Relaxed structures from a DFT study of the gas-phase protolysis WH2Cp2 + CH3OH → WH2(CH3O)Cp + CpH

They can include metastable forms and fragments. Learned potentials proposed many of the starting structures.

A free molecule (6 C, 10 H, 1 O and 1 W atoms, singlet), relaxed in ωB97X-D3(BJ):
18
pbc="F F F"
W 0.007 0.19 0.142
C -2.152 1.816 1.86
H -3.202 1.483 1.862
H -1.764 1.794 2.891
H -2.101 2.847 1.477
O -1.39 0.965 1.044
C 1.647 -0.316 -1.506
H 2.341 0.414 -1.918
C 1.897 -1.147 -0.405
H 2.818 -1.166 0.176
C 0.717 -1.903 -0.113
H 0.632 -2.674 0.651
C -0.279 -1.547 -1.104
H -1.253 -2.018 -1.238
C 0.3 -0.519 -1.947
H -0.158 -0.055 -2.819
H 1.173 0.243 1.369
H 0.767 1.595 -0.422

The reactants' complex (11 C, 16 H, 1 O and 1 W atoms, singlet), relaxed in ωB97X-D3(BJ):
29
pbc="F F F"
W 0.613 0.42 0.245
C 0.483 -0.258 -1.918
H -0.081 -1.124 -2.262
C 1.854 -0.225 -1.487
H 2.524 -1.081 -1.444
C 2.214 1.137 -1.194
H 3.192 1.506 -0.893
C 1.067 1.938 -1.476
H 0.999 3.016 -1.349
C 0.019 1.093 -1.913
H -0.986 1.417 -2.176
C 1.902 -0.091 2.042
H 2.889 0.325 2.229
C 0.672 0.392 2.584
H 0.555 1.288 3.189
C -0.375 -0.465 2.171
H -1.429 -0.336 2.406
C 0.17 -1.509 1.361
H -0.383 -2.351 0.951
C 1.589 -1.282 1.298
H 2.313 -1.935 0.814
H 0.511 2.009 0.84
H -1.058 0.763 0.216
C -3.556 -0.711 -0.75
H -3.498 0.134 -1.463
H -4.394 -1.357 -1.053
H -3.783 -0.298 0.25
O -2.38 -1.496 -0.752
H -1.645 -0.922 -0.465
